Relaxed structures from a DFT study of these cases:
- a 2-atom Cu cluster on monolayer 1T-SnS2
- a single Cu adatom on monolayer 1T-SnS2
- a 3-atom Cu cluster on monolayer 1T-SnS2
- a 4-atom Cu cluster on monolayer 1T-SnS2
- a 5-atom Cu cluster on monolayer 1T-SnS2
- a 6-atom Cu cluster on monolayer 1T-SnS2

They can include metastable forms and reference structures, such as a clean host or a free molecule. Learned potentials proposed many of the starting structures, and made any amorphous part.

A slab (CuS32Sn16, net moment 1 μB), relaxed in r2SCAN+rVV10:
49
Lattice="14.6212 0 0 7.3106 12.6623 0 0 0 21.4" pbc="T T F"
S 10.759 8.323 1.807
S 14.83 8.32 1.796
S 12.791 11.847 1.802
S 3.649 2.115 2.038
S 7.316 2.116 2.036
S 10.973 2.107 2.03
S 14.614 2.106 2.031
S 5.484 5.276 2.027
S 9.137 5.27 2.039
S 12.794 5.268 2.025
S 16.451 5.266 2.034
S 7.304 8.444 2.04
S 18.286 8.444 2.033
S 9.13 11.612 2.031
S 16.456 11.611 2.021
S 20.105 11.615 2.031
Sn 12.801 9.496 2.558
Sn 3.637 0.006 3.502
Sn 7.327 0.006 3.493
Sn 10.974 0.005 3.501
Sn 14.612 0.005 3.506
Sn 5.482 3.17 3.498
Sn 9.144 3.163 3.507
Sn 12.794 3.156 3.503
Sn 16.443 3.162 3.507
Sn 3.66 6.328 3.496
Sn 7.307 6.33 3.5
Sn 10.97 6.315 3.5
Sn 14.619 6.312 3.494
Sn 9.126 9.509 3.505
Sn 16.464 9.508 3.49
Sn 20.105 9.503 3.508
S 5.483 1.032 4.943
S 9.157 7.398 4.947
S 16.429 7.398 4.937
S 1.818 1.065 4.969
S 9.146 1.06 4.964
S 12.792 1.055 4.976
S 3.661 4.226 4.969
S 7.304 4.224 4.969
S 10.965 4.209 4.967
S 14.623 4.21 4.966
S 12.796 7.273 4.989
S 5.481 7.379 4.97
Cu 12.783 9.497 5.036
S 7.297 10.557 4.97
S 10.864 10.611 4.997
S 14.716 10.606 4.982
S 18.285 10.556 4.964

A slab (CuS32Sn16, net moment 0.5 μB), relaxed in PBEsol:
49
Lattice="14.5828 0 0 7.2914 12.629 0 0 0 21.3437" pbc="T T F"
S 10.727 8.298 1.797
S 14.794 8.298 1.796
S 12.76 11.819 1.796
S 3.643 2.104 2.012
S 7.293 2.104 2.012
S 10.949 2.098 2.017
S 14.571 2.098 2.017
S 5.468 5.262 1.999
S 9.116 5.261 2.013
S 12.76 5.254 2.015
S 16.404 5.26 2.012
S 7.291 8.421 2.013
S 18.229 8.421 2.012
S 9.107 11.581 2.016
S 16.413 11.581 2.015
S 20.051 11.59 2.017
Sn 12.762 9.472 2.559
Sn 3.626 0.013 3.491
Sn 7.31 0.013 3.49
Sn 10.947 0.006 3.501
Sn 14.573 0.005 3.501
Sn 12.76 3.146 3.501
Sn 5.468 3.163 3.48
Sn 9.119 3.154 3.495
Sn 16.4 3.154 3.495
Sn 3.651 6.311 3.48
Sn 7.287 6.312 3.48
Sn 10.936 6.292 3.49
Sn 14.585 6.291 3.49
Sn 9.094 9.482 3.491
Sn 16.427 9.482 3.49
Sn 20.051 9.477 3.495
S 5.468 1.034 4.941
S 9.13 7.376 4.941
S 16.389 7.376 4.941
S 1.815 1.057 4.971
S 9.121 1.056 4.97
S 12.76 1.052 4.983
S 3.657 4.216 4.961
S 7.28 4.216 4.961
S 10.937 4.201 4.971
S 14.583 4.201 4.971
S 12.76 7.269 4.976
S 5.468 7.354 4.961
Cu 12.757 9.472 5.035
S 7.284 10.528 4.971
S 18.235 10.528 4.97
S 10.851 10.574 4.978
S 14.667 10.573 4.976

A slab (CuS32Sn16, net moment 0.5 μB), relaxed in rev-vdW-DF2:
49
Lattice="14.7316 0 0 7.3658 12.7579 0 0 0 21.5616" pbc="T T F"
S 10.835 8.382 1.813
S 14.946 8.381 1.81
S 12.89 11.942 1.812
S 3.68 2.127 2.04
S 7.368 2.127 2.039
S 11.06 2.12 2.04
S 14.72 2.12 2.041
S 5.525 5.316 2.027
S 9.208 5.314 2.04
S 12.89 5.307 2.038
S 16.573 5.313 2.039
S 7.364 8.507 2.04
S 18.417 8.507 2.039
S 9.199 11.699 2.039
S 16.581 11.699 2.037
S 20.256 11.708 2.041
Sn 12.892 9.568 2.568
Sn 3.663 0.012 3.527
Sn 7.386 0.012 3.524
Sn 11.058 0.006 3.534
Sn 14.721 0.006 3.536
Sn 5.524 3.195 3.519
Sn 9.213 3.187 3.533
Sn 12.89 3.178 3.535
Sn 16.568 3.186 3.533
Sn 3.688 6.376 3.519
Sn 7.361 6.376 3.52
Sn 11.049 6.356 3.526
Sn 14.732 6.355 3.525
Sn 9.187 9.58 3.528
Sn 16.594 9.58 3.524
Sn 20.256 9.575 3.533
S 5.524 1.042 4.988
S 1.833 1.068 5.017
S 9.215 1.067 5.016
S 12.89 1.063 5.028
S 11.049 4.243 5.016
S 14.731 4.244 5.016
S 3.693 4.259 5.01
S 7.355 4.259 5.011
S 12.891 7.335 5.03
S 5.524 7.43 5.011
S 9.226 7.453 4.989
S 16.555 7.453 4.986
S 7.357 10.637 5.017
S 18.422 10.636 5.016
S 10.955 10.686 5.032
S 14.824 10.685 5.027
Cu 12.887 9.569 5.076

A slab (Cu2S32Sn16), relaxed in r2SCAN+rVV10:
50
Lattice="14.6212 0 0 7.3106 12.6623 0 0 0 21.4" pbc="T T F"
S 14.615 2.432 1.78
S 9.393 11.434 1.806
S 19.858 11.446 1.798
S 3.668 2.101 2.014
S 7.309 2.123 2.037
S 10.954 2.106 2.015
S 5.493 5.258 2.035
S 9.125 5.256 2.034
S 12.807 5.306 2.034
S 16.441 5.308 2.035
S 7.317 8.422 2.036
S 18.275 8.437 2.046
S 14.624 8.489 2.004
S 12.814 11.606 2.037
S 16.432 11.607 2.031
S 10.969 8.439 2.051
Sn 0.003 0.007 2.561
Sn 1.855 3.178 3.428
Sn 12.761 3.181 3.428
Sn 14.62 6.425 3.446
Sn 7.311 0.009 3.518
Sn 5.49 3.166 3.508
Sn 9.126 3.17 3.507
Sn 3.666 6.334 3.512
Sn 7.312 6.317 3.51
Sn 10.957 6.336 3.514
Sn 5.491 9.479 3.5
Sn 9.132 9.477 3.507
Sn 12.789 9.504 3.51
Sn 16.454 9.506 3.504
Sn 10.99 12.634 3.472
Sn 18.254 12.638 3.466
S 5.476 1.06 4.967
S 9.144 1.06 4.963
S 12.7 1.158 5.041
S 3.639 4.214 4.951
S 7.305 4.213 4.982
S 10.977 4.212 4.952
S 14.613 4.153 4.955
S 5.478 7.37 4.972
S 9.139 7.37 4.978
S 12.831 7.396 4.974
S 16.42 7.394 4.967
S 7.308 10.362 5.046
S 14.623 10.538 4.973
S 10.946 10.552 4.96
S 18.29 10.556 4.954
Cu 7.321 12.561 5.04
S 1.928 1.16 5.051
Cu 14.62 2.126 5.901

A slab (Cu2S32Sn16), relaxed in r2SCAN+rVV10:
50
Lattice="14.6212 0 0 7.3106 12.6623 0 0 0 21.4" pbc="T T F"
S 5.294 5.154 1.871
S 9.322 5.171 1.915
S 7.319 8.659 1.894
S 3.639 2.11 2.027
S 7.333 2.147 2.049
S 10.98 2.112 1.999
S 14.623 2.093 1.995
S 16.436 5.241 1.975
S 12.788 5.265 1.999
S 10.958 8.448 2.028
S 14.61 8.474 1.959
S 18.28 8.483 1.959
S 9.139 11.594 2.042
S 12.806 11.619 2.009
S 16.422 11.623 1.983
S 20.12 11.618 1.995
Sn 7.259 6.363 2.936
Sn 14.608 6.339 3.424
Sn 18.202 6.374 3.398
Sn 16.429 9.511 3.432
Sn 10.97 -0.001 3.452
Sn 5.464 3.13 3.473
Sn 16.411 3.141 3.462
Sn 9.201 3.15 3.481
Sn 12.814 3.152 3.475
Sn 11.01 6.339 3.495
Sn 9.149 9.501 3.529
Sn 12.802 9.499 3.466
Sn 20.092 9.534 3.453
Sn 10.964 12.648 3.493
Sn 7.311 12.656 3.49
Sn 14.625 12.657 3.483
S 9.158 1.047 4.936
S 12.813 1.051 4.942
S 14.64 4.213 4.929
S 12.852 7.383 4.924
S 16.389 7.384 4.881
S 14.623 10.55 4.933
S 18.258 10.56 4.908
S 5.471 1.042 4.95
S 1.815 1.067 4.956
S 10.99 4.207 4.954
S 3.717 4.285 4.955
S 5.123 7.499 5.046
S 7.286 10.528 4.955
S 10.992 10.56 4.961
S 9.491 7.523 5.172
S 7.293 3.851 5.322
Cu 8.118 5.884 5.291
Cu 5.768 5.464 5.552

A slab (Cu2S32Sn16, net moment 2 μB), relaxed in r2SCAN+rVV10:
50
Lattice="14.6212 0 0 7.3106 12.6623 0 0 0 21.4" pbc="T T F"
S 18.342 8.196 1.622
S 14.453 8.349 1.839
S 7.456 8.348 1.871
S 16.481 11.819 1.919
S 20.058 11.8 1.924
S 3.663 2.109 2.016
S 14.624 2.117 2.028
S 5.5 5.254 2.044
S 9.152 5.267 2.029
S 12.792 5.266 2.034
S 16.447 5.256 2.028
S 10.984 8.442 2.022
S 9.154 11.628 1.985
S 12.812 11.623 2.036
S 7.306 2.1 2.059
S 10.967 2.092 2.099
Sn 16.478 9.46 2.658
Sn 5.571 9.541 2.904
Sn 0.03 0.016 3.486
Sn 3.656 0.011 3.482
Sn 7.293 0.006 3.548
Sn 1.828 3.143 3.497
Sn 5.48 3.147 3.517
Sn 9.135 3.17 3.523
Sn 12.795 3.168 3.523
Sn 3.65 6.269 3.499
Sn 7.331 6.308 3.493
Sn 10.969 6.329 3.496
Sn 14.618 6.307 3.497
Sn 9.171 9.525 3.466
Sn 12.789 9.517 3.504
Sn 10.966 0.017 3.648
S 7.318 10.543 4.836
S 9.124 7.407 4.933
S 12.808 7.395 4.941
S 10.95 10.563 4.949
S 1.83 1.041 4.963
S 5.457 1.057 4.986
S 9.09 1.088 5.012
S 12.854 1.075 4.995
S 3.631 4.171 4.966
S 7.315 4.229 4.977
S 10.967 4.246 4.982
S 14.618 4.214 4.969
S 16.45 7.292 4.976
S 14.505 10.591 5.009
S 5.442 7.149 5.072
Cu 16.493 9.519 5.148
Cu 19.405 9.185 5.252
S 18.188 10.914 5.506

A slab (Cu2S32Sn16), relaxed in r2SCAN+rVV10:
50
Lattice="14.6212 0 0 7.3106 12.6623 0 0 0 21.4" pbc="T T F"
S 14.344 8.302 1.793
S 18.558 8.278 1.767
S 16.431 11.918 1.793
S 3.641 2.112 2.033
S 10.976 2.132 2.035
S 14.628 2.107 2.033
S 5.518 5.264 2.036
S 9.175 5.255 2.011
S 12.78 5.256 2.035
S 16.432 5.267 2.008
S 7.338 8.417 2.036
S 9.129 11.619 2.033
S 12.774 11.618 2.032
S 20.103 11.626 2.008
S 7.303 2.119 2.052
S 10.954 8.443 2.052
Sn 16.453 9.495 2.555
Sn 3.65 6.302 3.422
Sn 5.505 9.516 3.422
Sn 0.006 0.007 3.504
Sn 3.645 0.006 3.509
Sn 10.953 0.029 3.465
Sn 1.824 3.156 3.504
Sn 5.481 3.155 3.517
Sn 9.143 3.157 3.512
Sn 12.8 3.162 3.52
Sn 7.387 6.287 3.456
Sn 10.976 6.331 3.512
Sn 14.589 6.328 3.465
Sn 9.147 9.504 3.517
Sn 12.788 9.512 3.504
Sn 14.605 12.66 3.504
S 3.658 4.234 4.949
S 7.3 10.543 4.949
S 9.136 1.039 4.96
S 12.794 1.047 4.964
S 1.823 1.058 4.98
S 5.47 1.067 4.976
S 7.327 4.241 4.977
S 10.956 4.226 4.981
S 14.629 4.224 4.964
S 5.426 7.419 4.956
S 9.129 7.362 4.977
S 12.807 7.397 4.96
Cu 16.363 9.546 5.029
S 10.95 10.557 4.976
S 16.492 7.245 5.05
S 14.456 10.648 5.056
S 18.42 10.586 5.051
Cu 18.284 8.437 5.896

A slab (Cu2S32Sn16, net moment 0.5 μB), relaxed in r2SCAN+rVV10:
50
Lattice="14.6212 0 0 7.3106 12.6623 0 0 0 21.4" pbc="T T F"
S 10.967 2.11 1.929
S 3.655 2.103 2.017
S 7.287 2.109 1.977
S 14.644 2.111 1.979
S 5.486 5.274 2.008
S 9.128 5.297 1.977
S 12.804 5.296 1.98
S 16.444 5.274 2.009
S 7.317 8.445 2.016
S 14.615 8.445 2.018
S 18.276 8.445 2.009
S 10.966 8.461 2.021
S 9.154 11.598 2.021
S 12.777 11.597 2.021
S 16.437 11.588 1.979
S 20.115 11.587 1.978
Sn 9.121 3.175 3.374
Sn 12.81 3.175 3.378
Sn 18.277 12.643 3.377
Sn 3.655 0.004 3.501
Sn 1.831 3.169 3.478
Sn 5.479 3.169 3.476
Sn 3.655 6.331 3.478
Sn 7.306 6.333 3.475
Sn 14.626 6.333 3.478
Sn 10.966 6.357 3.464
Sn 5.482 9.492 3.476
Sn 9.135 9.495 3.501
Sn 12.797 9.495 3.501
Sn 16.45 9.492 3.478
Sn 14.599 12.65 3.464
Sn 7.332 12.65 3.464
S 9.21 1.098 4.925
S 12.722 1.096 4.926
S 10.964 4.137 4.925
S 3.656 4.216 4.948
S 7.333 4.208 4.917
S 14.6 4.208 4.92
S 5.487 7.389 4.947
S 16.445 7.389 4.948
S 18.277 10.577 4.919
S 1.832 1.068 4.955
S 5.48 1.068 4.954
S 9.126 7.383 4.954
S 12.806 7.383 4.955
S 7.302 10.542 4.954
S 14.63 10.543 4.955
S 10.966 10.552 4.964
Cu 10.963 2.113 6.119
Cu 11 2.069 8.385

A slab (Cu2S32Sn16), relaxed in r2SCAN+rVV10:
50
Lattice="14.6212 0 0 7.3106 12.6623 0 0 0 21.4" pbc="T T F"
S 18.276 8.186 1.529
S 7.511 8.321 1.828
S 14.421 8.321 1.827
S 16.456 11.866 1.844
S 20.097 11.866 1.844
S 10.965 8.438 2.043
S 9.143 11.624 2.031
S 12.789 11.625 2.031
S 3.655 2.112 2.058
S 7.296 2.119 2.067
S 10.966 2.112 2.097
S 14.635 2.119 2.067
S 5.473 5.268 2.079
S 9.134 5.265 2.063
S 12.797 5.265 2.063
S 16.459 5.268 2.079
Sn 5.496 9.504 2.59
Sn 16.437 9.504 2.59
Sn 0.023 0.011 3.524
Sn 3.655 0.009 3.519
Sn 7.288 0.01 3.523
Sn 1.831 3.152 3.548
Sn 5.479 3.152 3.548
Sn 9.135 3.164 3.546
Sn 12.796 3.164 3.546
Sn 7.309 6.31 3.535
Sn 10.966 6.326 3.519
Sn 14.622 6.311 3.535
Sn 9.153 9.515 3.502
Sn 12.779 9.515 3.501
Sn 3.655 6.287 3.577
Sn 18.276 12.659 3.581
S 9.116 1.043 4.993
S 12.816 1.043 4.992
S 1.84 1.054 4.999
S 5.471 1.054 4.999
S 3.655 4.188 5.018
S 7.321 4.211 5.008
S 10.966 4.239 5.009
S 14.611 4.211 5.007
S 5.485 7.277 5.024
S 16.446 7.277 5.024
S 9.124 7.402 4.963
S 12.808 7.403 4.962
S 7.431 10.607 4.998
S 10.967 10.556 4.968
S 14.5 10.607 4.998
Cu 5.5 9.508 5.061
Cu 16.431 9.508 5.061
S 18.276 10.694 5.176

A slab (Cu2S32Sn16), relaxed in PBEsol:
50
Lattice="14.5828 0 0 7.2914 12.629 0 0 0 21.3437" pbc="T T F"
S 14.301 8.279 1.785
S 18.514 8.255 1.756
S 16.387 11.891 1.785
S 3.629 2.106 2.019
S 7.285 2.109 2.029
S 10.949 2.122 2.014
S 14.591 2.1 2.022
S 9.158 5.237 1.979
S 12.751 5.243 2.014
S 5.5 5.252 2.012
S 16.388 5.251 1.996
S 7.316 8.397 2.012
S 10.931 8.422 2.029
S 9.105 11.591 2.019
S 12.739 11.588 2.019
S 20.052 11.598 1.997
Sn 16.412 9.468 2.555
Sn 3.642 6.284 3.414
Sn 7.374 6.267 3.428
Sn 5.493 9.49 3.415
Sn 0.006 0.007 3.501
Sn 3.635 0.006 3.504
Sn 7.274 0.001 3.495
Sn 10.924 0.035 3.459
Sn 1.82 3.148 3.501
Sn 5.466 3.146 3.506
Sn 9.12 3.148 3.495
Sn 12.767 3.153 3.513
Sn 10.948 6.314 3.495
Sn 14.546 6.308 3.458
Sn 9.123 9.479 3.506
Sn 12.75 9.486 3.495
S 9.11 1.041 4.959
S 12.759 1.042 4.969
S 1.819 1.055 4.986
S 5.458 1.063 4.978
S 3.647 4.227 4.951
S 7.311 4.234 4.966
S 10.924 4.217 4.974
S 14.592 4.216 4.969
S 16.447 7.24 5.044
S 9.103 7.337 4.966
S 5.414 7.398 4.955
S 12.768 7.376 4.959
Cu 16.313 9.525 5.033
S 7.277 10.514 4.952
S 10.923 10.528 4.978
S 18.359 10.551 5.044
S 14.42 10.618 5.053
Cu 18.244 8.41 5.856

A slab (Cu2S32Sn16), relaxed in rev-vdW-DF2:
50
Lattice="14.7316 0 0 7.3658 12.7579 0 0 0 21.5616" pbc="T T F"
S 18.707 8.336 1.77
S 14.442 8.362 1.804
S 16.552 12.017 1.804
S 3.667 2.127 2.042
S 11.061 2.147 2.041
S 14.74 2.121 2.044
S 5.56 5.304 2.039
S 9.251 5.291 2.009
S 12.878 5.295 2.041
S 16.557 5.305 2.018
S 7.394 8.48 2.039
S 9.199 11.709 2.042
S 12.869 11.707 2.043
S 20.257 11.714 2.018
S 7.359 2.135 2.058
S 11.038 8.507 2.058
Sn 16.581 9.564 2.579
Sn 3.68 6.351 3.446
Sn 5.547 9.585 3.446
Sn 0.006 0.007 3.534
Sn 3.672 0.006 3.539
Sn 7.349 0.001 3.53
Sn 11.035 0.036 3.489
Sn 1.839 3.18 3.534
Sn 5.521 3.179 3.544
Sn 9.213 3.18 3.537
Sn 12.898 3.185 3.55
Sn 7.452 6.329 3.466
Sn 11.06 6.379 3.537
Sn 14.694 6.373 3.49
Sn 9.215 9.576 3.543
Sn 12.881 9.582 3.53
S 1.837 1.066 5.029
S 5.513 1.075 5.024
S 9.203 1.051 5.007
S 12.891 1.053 5.013
S 3.685 4.27 4.996
S 7.385 4.277 5.018
S 11.037 4.259 5.025
S 14.741 4.257 5.013
S 9.196 7.414 5.018
S 5.46 7.479 5.001
S 12.899 7.452 5.007
S 7.352 10.621 4.996
S 11.033 10.635 5.024
S 16.619 7.308 5.093
Cu 16.48 9.622 5.092
S 14.563 10.729 5.104
S 18.554 10.659 5.093
Cu 18.43 8.496 5.969

A slab (Cu2S32Sn16), relaxed in PBEsol:
50
Lattice="14.5828 0 0 7.2914 12.629 0 0 0 21.3437" pbc="T T F"
S 10.938 2.104 1.932
S 3.646 2.098 1.992
S 7.274 2.104 1.965
S 14.6 2.105 1.965
S 5.474 5.259 1.983
S 9.107 5.277 1.965
S 12.767 5.277 1.966
S 16.4 5.259 1.984
S 7.297 8.423 1.992
S 10.937 8.432 2.001
S 14.577 8.423 1.993
S 18.228 8.426 1.984
S 9.124 11.571 2.001
S 12.749 11.57 2.001
S 16.397 11.563 1.967
S 20.059 11.562 1.966
Sn 9.097 3.167 3.382
Sn 12.777 3.166 3.384
Sn 18.229 12.609 3.386
Sn 3.645 0.004 3.484
Sn 1.826 3.16 3.461
Sn 5.465 3.16 3.461
Sn 3.646 6.315 3.458
Sn 7.287 6.316 3.461
Sn 10.937 6.337 3.459
Sn 14.587 6.316 3.462
Sn 5.468 9.467 3.462
Sn 9.11 9.47 3.484
Sn 12.764 9.47 3.484
Sn 16.407 9.467 3.463
Sn 7.31 12.619 3.461
Sn 14.564 12.618 3.46
S 1.83 1.067 4.95
S 5.462 1.066 4.949
S 9.186 1.095 4.945
S 12.689 1.094 4.946
S 10.937 4.125 4.944
S 3.646 4.207 4.937
S 7.306 4.201 4.918
S 14.569 4.202 4.919
S 5.471 7.368 4.938
S 9.1 7.365 4.949
S 12.774 7.366 4.95
S 16.404 7.368 4.938
S 18.228 10.54 4.92
S 7.283 10.511 4.95
S 10.937 10.524 4.955
S 14.591 10.512 4.95
Cu 10.935 2.107 6.103
Cu 10.967 2.072 8.363

A slab (Cu2S32Sn16), relaxed in rev-vdW-DF2:
50
Lattice="14.7316 0 0 7.3658 12.7579 0 0 0 21.5616" pbc="T T F"
S 11.05 2.126 1.936
S 3.682 2.119 2.025
S 7.342 2.125 1.984
S 14.755 2.127 1.986
S 5.527 5.314 2.015
S 9.197 5.337 1.984
S 12.901 5.336 1.987
S 16.569 5.314 2.017
S 7.372 8.509 2.024
S 11.049 8.525 2.028
S 14.725 8.508 2.025
S 18.414 8.509 2.016
S 9.223 11.686 2.029
S 12.873 11.685 2.029
S 16.561 11.675 1.986
S 20.267 11.675 1.985
Sn 9.19 3.199 3.399
Sn 12.907 3.199 3.404
Sn 18.415 12.739 3.402
Sn 3.683 0.004 3.528
Sn 1.845 3.193 3.504
Sn 5.521 3.193 3.503
Sn 3.683 6.379 3.504
Sn 7.361 6.38 3.502
Sn 11.049 6.405 3.49
Sn 14.736 6.381 3.504
Sn 5.523 9.564 3.502
Sn 9.204 9.567 3.527
Sn 12.894 9.567 3.528
Sn 16.574 9.564 3.504
Sn 7.388 12.746 3.491
Sn 14.709 12.745 3.49
S 1.846 1.076 5
S 5.521 1.076 5
S 9.28 1.106 4.97
S 12.818 1.104 4.971
S 3.683 4.248 4.993
S 7.389 4.24 4.962
S 11.047 4.168 4.97
S 14.71 4.24 4.965
S 5.529 7.444 4.992
S 9.195 7.438 4.999
S 12.902 7.439 5
S 16.57 7.445 4.993
S 7.357 10.622 4.999
S 11.049 10.632 5.009
S 14.741 10.623 5
S 18.415 10.657 4.964
Cu 11.046 2.129 6.173
Cu 11.083 2.085 8.456

A slab (Cu3S32Sn16, net moment 0.7 μB), relaxed in r2SCAN+rVV10:
51
Lattice="14.6212 0 0 7.3106 12.6623 0 0 0 21.4" pbc="T T F"
S 5.314 5.179 1.916
S 9.305 5.205 1.877
S 7.332 8.621 1.878
S 3.656 2.104 1.999
S 7.294 2.113 1.998
S 10.999 2.111 1.967
S 14.629 2.115 1.992
S 12.811 5.267 1.982
S 16.443 5.279 1.998
S 10.944 8.429 2.004
S 14.626 8.445 1.976
S 18.27 8.426 1.997
S 9.139 11.626 1.983
S 12.799 11.61 1.977
S 16.437 11.601 1.965
S 20.122 11.636 1.968
Sn 7.302 6.327 2.959
Sn 10.969 0.002 3.424
Sn 9.18 3.107 3.434
Sn 11.025 6.325 3.443
Sn 9.164 9.55 3.444
Sn 20.074 9.562 3.434
Sn 14.625 0.026 3.468
Sn 5.463 3.103 3.47
Sn 12.818 3.156 3.468
Sn 16.438 3.159 3.486
Sn 14.618 6.334 3.45
Sn 18.211 6.345 3.469
Sn 12.808 9.505 3.46
Sn 16.433 9.51 3.453
Sn 14.625 12.643 3.453
Sn 10.967 12.659 3.451
S 1.831 1.041 4.949
S 5.467 1.004 4.933
S 9.168 1.013 4.914
S 12.792 1.054 4.93
S 10.955 4.248 4.935
S 14.611 4.231 4.948
S 12.809 7.373 4.925
S 16.396 7.398 4.932
S 7.329 10.525 4.937
S 10.962 10.572 4.926
S 14.633 10.558 4.937
S 18.253 10.6 4.914
S 3.732 4.265 4.98
S 7.267 3.772 5.335
S 5.071 7.576 5.335
S 9.483 7.586 5.3
Cu 8.461 5.607 5.364
Cu 7.257 7.702 5.372
Cu 5.958 5.553 5.555

A slab (Cu3S32Sn16, net moment 1 μB), relaxed in r2SCAN+rVV10:
51
Lattice="14.6212 0 0 7.3106 12.6623 0 0 0 21.4" pbc="T T F"
S 10.741 8.343 1.816
S 14.847 8.332 1.838
S 12.831 11.851 1.817
S 10.968 2.082 2.025
S 14.603 2.087 1.99
S 3.665 2.155 1.974
S 12.814 5.242 1.954
S 5.477 5.279 2.019
S 9.103 5.264 2.017
S 16.479 5.274 1.994
S 9.102 11.591 2.005
S 7.319 2.1 2.052
S 7.303 8.424 2.079
S 18.279 8.454 2.079
S 16.45 11.598 2.082
S 20.096 11.603 2.058
Sn 12.804 9.502 2.681
Sn 3.65 0.079 3.394
Sn 10.982 6.283 3.372
Sn 14.659 6.293 3.427
Sn 14.609 0.01 3.494
Sn 9.143 3.146 3.502
Sn 12.796 3.143 3.461
Sn 5.49 3.173 3.491
Sn 16.438 3.167 3.458
Sn 3.656 6.333 3.509
Sn 7.265 6.294 3.494
Sn 9.1 9.518 3.483
Sn 14.628 12.655 3.548
Sn 18.279 12.659 3.533
Sn 16.447 9.502 3.563
Sn 20.09 9.503 3.554
S 1.82 1.085 4.92
S 5.464 1.066 4.94
S 3.663 4.221 4.945
S 10.972 4.229 4.916
S 14.618 4.209 4.917
S 9.146 1.065 4.993
S 12.798 1.066 4.971
S 7.306 4.229 4.975
S 12.774 7.18 5.003
S 5.487 7.359 4.995
S 9.239 7.412 4.975
S 16.423 7.362 4.958
S 7.309 10.563 4.983
S 18.282 10.554 5.017
S 10.836 10.742 5.003
S 14.732 10.614 5.091
Cu 12.786 9.457 5.177
Cu 11.025 7.94 6.24
Cu 11.309 10.1 7.032

A slab (Cu3S32Sn16, net moment 1 μB), relaxed in r2SCAN+rVV10:
51
Lattice="14.6212 0 0 7.3106 12.6623 0 0 0 21.4" pbc="T T F"
S 10.768 8.328 1.837
S 14.824 8.341 1.836
S 12.808 11.834 1.836
S 3.663 2.142 1.992
S 10.97 2.098 2.035
S 14.604 2.102 2.002
S 5.495 5.282 2.023
S 9.12 5.261 2.031
S 12.784 5.262 2.01
S 16.479 5.267 1.992
S 7.289 8.434 2.031
S 9.121 11.605 2.01
S 20.095 11.617 2.035
S 7.319 2.102 2.05
S 18.272 8.453 2.051
S 16.453 11.61 2.058
Sn 12.799 9.5 2.688
Sn 3.639 0.065 3.432
Sn 14.669 6.285 3.432
Sn 10.969 0.002 3.518
Sn 14.609 0.008 3.484
Sn 5.492 3.178 3.492
Sn 9.139 3.151 3.513
Sn 12.794 3.15 3.485
Sn 16.445 3.163 3.468
Sn 3.671 6.332 3.492
Sn 7.303 6.327 3.507
Sn 10.942 6.29 3.467
Sn 9.091 9.496 3.467
Sn 16.453 9.509 3.537
Sn 20.092 9.504 3.513
Sn 14.635 12.66 3.536
S 1.818 1.074 4.932
S 5.462 1.051 4.941
S 3.664 4.226 4.945
S 14.633 4.203 4.932
S 9.167 7.402 4.946
S 16.435 7.37 4.94
S 9.148 1.065 4.987
S 12.799 1.058 4.969
S 7.301 4.23 4.973
S 10.965 4.21 4.959
S 12.828 7.189 4.996
S 5.485 7.373 4.973
S 7.301 10.557 4.958
S 18.29 10.555 4.986
S 10.812 10.681 4.997
S 14.758 10.632 5.073
Cu 12.808 9.507 5.165
Cu 12.335 7.916 6.984
Cu 11.195 9.892 6.986

A slab (Cu3S32Sn16, net moment 1 μB), relaxed in r2SCAN+rVV10:
51
Lattice="14.6212 0 0 7.3106 12.6623 0 0 0 21.4" pbc="T T F"
S 3.652 2.292 1.812
S 8.977 11.479 1.862
S 12.958 11.475 1.871
S 7.35 2.13 1.953
S 10.968 2.127 1.983
S 14.588 2.131 1.955
S 5.452 5.302 2.046
S 9.151 5.297 2.022
S 12.78 5.296 2.02
S 16.487 5.299 2.049
S 18.28 8.467 2.026
S 16.456 11.594 2.011
S 20.098 11.594 2.007
S 7.313 8.445 2.065
S 10.972 8.447 2.083
S 14.618 8.448 2.067
Sn 10.964 12.655 2.78
Sn 7.345 0.004 3.447
Sn 14.587 0.005 3.443
Sn 5.528 3.155 3.408
Sn 16.401 3.155 3.415
Sn 10.965 0.016 3.47
Sn 9.153 3.175 3.455
Sn 12.778 3.177 3.456
Sn 7.323 6.331 3.515
Sn 10.967 6.327 3.519
Sn 14.609 6.333 3.515
Sn 18.277 6.402 3.488
Sn 16.446 9.503 3.515
Sn 20.107 9.505 3.511
Sn 9.142 9.486 3.556
Sn 12.79 9.486 3.561
S 9.153 1.072 4.924
S 12.776 1.071 4.921
S 7.313 4.208 4.928
S 14.616 4.209 4.931
S 1.667 1.136 4.964
S 5.647 1.145 4.973
S 3.649 4.06 4.953
S 10.962 4.207 4.952
S 5.462 7.38 4.981
S 9.132 7.366 4.995
S 12.796 7.366 4.999
S 16.473 7.379 4.985
S 7.304 10.57 4.959
S 14.621 10.569 4.964
S 18.276 10.555 4.959
S 10.963 10.404 5.094
Cu 10.973 12.66 5.296
Cu 3.674 2.263 6.275
Cu 3.649 0.415 7.648
